Relaxed structures: P63/mmc Ti3Al(10-10) on I4/mmm Ba2SnO4(001)

4 cells of Ti3Al(10-10) on 6 of Ba2SnO4(001), with [1-210] along [1-10]; the film is strained by +2.1% and −4.9% in the plane and +0.9% along its normal. The learned potential PET-MAD placed the film on the substrate, for up to three pairs of terminations. DFT then relaxed up to 6 Å on each side of the interface, with the rest of the substrate held and the rest of the film rigid, and the same atoms of each slab alone.

The interface (24 Al, 36 Ba, 72 O, 18 Sn and 72 Ti atoms), relaxed in r2SCAN+rVV10:
222
Lattice="4.1438 4.1438 0 -12.4314 12.4314 0 0 0 46.08" pbc="T T F"
O -0.004 0.003 6.533
O -4.148 4.147 6.533
O -0.004 4.147 6.533
O -8.292 8.291 6.533
O -4.148 8.291 6.533
O -8.292 12.435 6.533
Ba -2.071 2.072 6.631
Ba 2.072 2.072 6.631
Ba -6.215 6.216 6.631
Ba -2.071 6.216 6.631
Ba -10.359 10.36 6.631
Ba -6.215 10.36 6.631
O -0.002 2.074 8.576
O -2.075 4.144 8.575
Sn -0.004 4.145 8.573
O 2.069 4.145 8.575
Sn 4.14 4.145 8.573
O -4.146 6.217 8.576
O -0.002 6.217 8.576
O -6.219 8.288 8.575
Sn -4.147 8.289 8.573
O -2.075 8.288 8.575
Sn -0.004 8.289 8.573
O -8.29 10.361 8.576
O -4.146 10.361 8.576
O -10.362 12.432 8.575
Sn -8.291 12.433 8.573
O -6.219 12.432 8.575
Sn -4.148 12.433 8.573
O -8.29 14.505 8.576
Ba 2.067 2.071 10.518
Ba -2.076 6.215 10.518
Ba 2.067 6.215 10.518
Ba -6.22 10.359 10.518
Ba -2.076 10.359 10.518
Ba -6.22 14.503 10.518
O -0.001 0.005 10.642
O -4.145 4.149 10.642
O -0.001 4.149 10.642
O -8.288 8.293 10.642
O -4.145 8.293 10.642
O -8.288 12.436 10.642
O -2.072 2.072 13.138
O 2.072 2.072 13.138
O -6.216 6.216 13.138
O -2.072 6.216 13.138
O -10.36 10.36 13.138
O -6.216 10.36 13.138
Ba 0 0 13.263
Ba -4.144 4.144 13.263
Ba 0 4.144 13.263
Ba -8.288 8.288 13.263
Ba -4.144 8.288 13.263
Ba -8.288 12.431 13.263
Sn -2.072 2.072 15.209
O 0 2.072 15.209
Sn 2.072 2.072 15.209
O -2.072 4.144 15.209
O 2.072 4.144 15.209
Sn -6.216 6.216 15.209
O -4.144 6.216 15.209
Sn -2.072 6.216 15.209
O 0 6.216 15.209
O -6.216 8.288 15.209
O -2.072 8.288 15.209
Sn -10.36 10.36 15.209
O -8.288 10.36 15.209
Sn -6.216 10.36 15.209
O -4.144 10.36 15.209
O -10.36 12.431 15.209
O -6.216 12.431 15.209
O -8.288 14.503 15.209
Ba 0 0 17.155
Ba -4.144 4.144 17.155
Ba 0 4.144 17.155
Ba -8.288 8.288 17.155
Ba -4.144 8.288 17.155
Ba -8.288 12.431 17.155
O -2.072 2.072 17.28
O 2.072 2.072 17.28
O -6.216 6.216 17.28
O -2.072 6.216 17.28
O -10.36 10.36 17.28
O -6.216 10.36 17.28
O -4.14 4.143 19.8
O -0.03 4.176 19.774
O -8.318 8.32 19.774
O -4.107 8.253 19.774
O -12.395 12.397 19.774
O -8.285 12.43 19.8
Ba -2.075 2.077 19.899
Ba -6.207 6.209 19.899
Ba -2.069 6.215 19.922
Ba -10.357 10.358 19.922
Ba -6.22 10.365 19.899
Ba -10.351 14.496 19.899
Sn -0.016 0.018 21.85
O 0.003 2.071 21.803
Sn 0.023 4.124 21.85
O 2.075 4.143 21.804
Sn -8.265 8.267 21.85
O -6.213 8.286 21.802
Sn -4.16 8.306 21.85
O -4.14 10.358 21.803
Sn -4.14 4.143 21.869
O -2.062 4.164 21.937
O -4.119 6.221 21.937
O -0.015 6.209 21.939
O -2.074 8.268 21.939
O -8.306 10.352 21.938
O -10.363 12.409 21.937
Sn -8.285 12.43 21.869
O -6.207 12.448 21.939
O -8.266 14.508 21.939
Ba -2.16 2.161 23.812
Ba -6.121 6.122 23.812
Ba -6.303 10.45 23.812
Ba -10.264 14.411 23.812
Ba -2.071 6.21 23.89
Ba -10.352 10.362 23.89
O -0.145 0.16 23.999
O 0.152 3.981 23.999
O -8.122 8.137 23.999
O -4.302 8.436 23.999
O -4.128 4.154 24.094
O -8.295 12.419 24.094
Ti -0.552 0.553 25.826
Ti 0.56 3.589 25.826
Ti -7.729 7.73 25.826
Ti -4.694 8.843 25.826
Ti -4.081 4.202 26.044
Ti -8.342 12.372 26.044
Ti -2.135 6.149 26.711
Ti -10.289 10.425 26.71
Al 0.522 5.823 27.177
Al -2.46 8.805 27.178
Al -5.819 11.913 27.177
Al -8.801 14.895 27.178
Ti -1.624 3.51 27.303
Ti -4.774 6.659 27.303
Ti -7.649 9.915 27.303
Ti -10.799 13.064 27.303
Ti 2.076 4.144 28.625
Ti -4.14 10.359 28.625
Al 0.004 2.072 28.842
Al -6.211 8.287 28.842
Al -3.149 5.135 28.922
Ti -0.986 7.297 28.892
Al -9.274 11.441 28.921
Ti -7.292 13.423 28.892
Ti -0.52 4.628 29.64
Ti -3.655 7.763 29.64
Ti -8.768 8.812 29.641
Ti -11.903 11.947 29.641
Ti -2.521 2.575 29.743
Ti -5.709 5.763 29.744
Ti -6.714 10.811 29.743
Ti -9.903 14 29.743
Ti -1.009 1.062 31.41
Ti 1.02 3.085 31.41
Ti -4.117 4.17 31.41
Ti -2.088 6.193 31.41
Ti -7.225 7.277 31.41
Ti -5.196 9.3 31.41
Ti -10.332 10.385 31.41
Ti -8.304 12.408 31.41
Al -1.548 3.626 32.221
Ti 0.522 5.698 32.238
Al -4.656 6.734 32.221
Ti -2.586 8.806 32.238
Al -7.764 9.842 32.221
Ti -5.694 11.914 32.238
Al -10.872 12.95 32.221
Ti -8.802 15.022 32.238
Ti 0.007 2.074 33.877
Al 2.078 4.143 33.893
Ti -3.101 5.182 33.877
Al -1.029 7.251 33.893
Ti -6.209 8.29 33.877
Al -4.137 10.359 33.893
Ti -9.317 11.397 33.877
Al -7.245 13.467 33.893
Ti -0.494 4.686 34.708
Ti 1.536 6.707 34.703
Ti -3.602 7.794 34.708
Ti -1.572 9.815 34.703
Ti -6.71 10.902 34.708
Ti -4.68 12.923 34.703
Ti -9.818 14.009 34.708
Ti -7.788 16.03 34.703
Ti 1.066 3.137 36.428
Ti 3.101 5.169 36.43
Ti -2.042 6.245 36.428
Ti -0.007 8.277 36.43
Ti -5.15 9.352 36.428
Ti -3.114 11.385 36.43
Ti -8.258 12.46 36.428
Ti -6.222 14.493 36.43
Ti -1.544 3.634 37.244
Al 0.527 5.706 37.197
Ti -4.652 6.742 37.244
Al -2.581 8.813 37.197
Ti -7.759 9.85 37.244
Al -5.689 11.921 37.197
Ti -10.867 12.957 37.244
Al -8.797 15.029 37.197
Ti 2.084 4.152 38.828
Ti -1.024 7.26 38.828
Ti -4.132 10.368 38.828
Ti -7.24 13.476 38.828
Al 0.012 2.08 38.91
Al -3.096 5.188 38.91
Al -6.204 8.296 38.91
Al -9.312 11.404 38.91
Ti -0.481 4.697 39.605
Ti 1.534 6.713 39.598
Ti -3.588 7.805 39.605
Ti -1.574 9.821 39.598
Ti -6.696 10.913 39.605
Ti -4.682 12.929 39.598
Ti -9.804 14.021 39.605
Ti -7.79 16.037 39.598

The strained slab of P63/mmc Ti3Al(10-10) alone (24 Al and 72 Ti atoms), relaxed in r2SCAN+rVV10:
96
Lattice="4.1438 4.1438 0 -12.4314 12.4314 0 0 0 26.88" pbc="T T F"
Ti -0.976 1.087 6.856
Ti 0.99 3.054 6.856
Ti -4.085 4.195 6.856
Ti -2.118 6.162 6.856
Ti -7.192 7.303 6.856
Ti -5.226 9.27 6.856
Ti -10.3 10.411 6.856
Ti -8.333 12.377 6.856
Al 0.525 5.696 7.519
Al -2.583 8.804 7.519
Al -5.691 11.912 7.519
Al -8.799 15.02 7.519
Ti -1.547 3.625 7.679
Ti -4.655 6.732 7.679
Ti -7.763 9.84 7.679
Ti -10.87 12.948 7.679
Ti 2.078 4.142 9.191
Ti -1.029 7.25 9.191
Ti -4.137 10.358 9.191
Ti -7.245 13.466 9.191
Al 0.007 2.07 9.28
Al -3.101 5.178 9.28
Al -6.209 8.286 9.28
Al -9.317 11.394 9.28
Ti -2.56 2.612 10.073
Ti -0.535 4.636 10.073
Ti -5.668 5.72 10.073
Ti -3.643 7.744 10.073
Ti -8.776 8.828 10.073
Ti -6.75 10.852 10.073
Ti -11.884 11.935 10.073
Ti -9.858 13.96 10.073
Ti -1.008 1.059 11.794
Ti 1.021 3.082 11.794
Ti -4.115 4.167 11.794
Ti -2.086 6.19 11.794
Ti -7.223 7.274 11.794
Ti -5.194 9.298 11.794
Ti -10.331 10.382 11.794
Ti -8.302 12.405 11.794
Al -1.547 3.623 12.604
Ti 0.523 5.695 12.621
Al -4.655 6.731 12.604
Ti -2.585 8.803 12.621
Al -7.763 9.839 12.604
Ti -5.693 11.911 12.621
Al -10.871 12.947 12.604
Ti -8.801 15.019 12.621
Ti 0.008 2.071 14.26
Al 2.08 4.141 14.277
Ti -3.1 5.179 14.26
Al -1.028 7.248 14.277
Ti -6.207 8.287 14.26
Al -4.136 10.356 14.277
Ti -9.315 11.395 14.26
Al -7.244 13.464 14.277
Ti -0.493 4.683 15.091
Ti 1.537 6.704 15.086
Ti -3.6 7.791 15.091
Ti -1.57 9.812 15.086
Ti -6.708 10.899 15.091
Ti -4.678 12.92 15.086
Ti -9.816 14.007 15.091
Ti -7.786 16.028 15.086
Ti 1.067 3.134 16.811
Ti 3.103 5.166 16.813
Ti -2.041 6.242 16.811
Ti -0.005 8.274 16.813
Ti -5.149 9.35 16.811
Ti -3.113 11.382 16.813
Ti -8.257 12.457 16.811
Ti -6.221 14.49 16.813
Ti -1.542 3.631 17.628
Al 0.528 5.703 17.581
Ti -4.65 6.739 17.628
Al -2.579 8.811 17.581
Ti -7.758 9.847 17.628
Al -5.687 11.918 17.581
Ti -10.866 12.954 17.628
Al -8.795 15.026 17.581
Ti 2.085 4.149 19.211
Ti -1.023 7.257 19.211
Ti -4.131 10.365 19.211
Ti -7.239 13.473 19.211
Al 0.013 2.078 19.293
Al -3.095 5.186 19.293
Al -6.202 8.293 19.293
Al -9.31 11.401 19.293
Ti -0.479 4.694 19.989
Ti 1.535 6.71 19.981
Ti -3.587 7.802 19.989
Ti -1.573 9.818 19.981
Ti -6.695 10.91 19.989
Ti -4.68 12.926 19.981
Ti -9.803 14.018 19.989
Ti -7.788 16.034 19.981

The strained slab of P63/mmc Ti3Al(10-10) alone (24 Al and 72 Ti atoms), relaxed in r2SCAN+rVV10:
96
Lattice="4.1438 4.1438 0 -12.4314 12.4314 0 0 0 26.88" pbc="T T F"
Ti 2.164 2.168 6.697
Ti -0.943 5.277 6.698
Ti -4.052 8.383 6.698
Ti -7.16 11.492 6.697
Al 0.092 0.095 6.756
Al -3.017 3.202 6.756
Al -6.125 6.31 6.756
Al -9.232 9.418 6.756
Ti -0.414 2.697 7.59
Ti 1.634 4.745 7.588
Ti -3.522 5.805 7.589
Ti -1.474 7.853 7.588
Ti -6.63 8.913 7.589
Ti -4.581 10.961 7.588
Ti -9.737 12.021 7.589
Ti -7.689 14.069 7.589
Ti 1.118 1.12 9.303
Ti 3.208 3.21 9.305
Ti -1.99 4.228 9.303
Ti 0.1 6.318 9.304
Ti -5.098 7.336 9.303
Ti -3.008 9.426 9.305
Ti -8.206 10.444 9.303
Ti -6.116 12.534 9.305
Al -1.463 1.647 10.067
Ti 0.608 3.718 10.145
Al -4.571 4.755 10.067
Ti -2.5 6.825 10.145
Al -7.679 7.863 10.067
Ti -5.608 9.933 10.145
Al -10.787 10.971 10.067
Ti -8.716 13.041 10.145
Ti 0.093 0.096 11.753
Al 2.165 2.166 11.77
Ti -3.015 3.204 11.753
Al -0.943 5.274 11.77
Ti -6.122 6.312 11.753
Al -4.051 8.381 11.77
Ti -9.23 9.42 11.753
Al -7.159 11.489 11.77
Ti -0.408 2.708 12.585
Ti 1.622 4.729 12.579
Ti -3.516 5.816 12.585
Ti -1.486 7.837 12.579
Ti -6.623 8.924 12.585
Ti -4.593 10.945 12.579
Ti -9.731 12.032 12.585
Ti -7.701 14.053 12.579
Ti 1.149 1.156 14.302
Ti 3.178 3.179 14.303
Ti -1.959 4.264 14.302
Ti 0.07 6.287 14.303
Ti -5.066 7.371 14.302
Ti -3.037 9.395 14.303
Ti -8.174 10.479 14.302
Ti -6.145 12.503 14.303
Ti -1.464 1.648 15.13
Al 0.61 3.72 15.113
Ti -4.572 4.756 15.13
Al -2.498 6.828 15.113
Ti -7.68 7.864 15.13
Al -5.606 9.936 15.113
Ti -10.788 10.972 15.13
Al -8.714 13.044 15.113
Al 0.092 0.097 16.77
Ti 2.167 2.171 16.753
Al -3.016 3.204 16.77
Ti -0.941 5.279 16.753
Al -6.123 6.312 16.77
Ti -4.048 8.387 16.753
Al -9.231 9.42 16.77
Ti -7.156 11.495 16.753
Ti -0.434 2.679 17.598
Ti 1.651 4.76 17.606
Ti -3.541 5.787 17.598
Ti -1.457 7.868 17.606
Ti -6.649 8.895 17.598
Ti -4.565 10.976 17.606
Ti -9.757 12.002 17.598
Ti -7.673 14.084 17.606
Ti 1.121 1.126 19.254
Ti 3.224 3.227 19.26
Ti -1.987 4.234 19.254
Ti 0.116 6.335 19.26
Ti -5.095 7.342 19.254
Ti -2.992 9.442 19.26
Ti -8.203 10.45 19.254
Ti -6.1 12.55 19.26
Al -1.458 1.658 20.1
Ti 0.613 3.73 20.137
Al -4.566 4.766 20.1
Ti -2.495 6.838 20.137
Al -7.674 7.874 20.1
Ti -5.603 9.946 20.137
Al -10.782 10.982 20.1
Ti -8.71 13.054 20.137
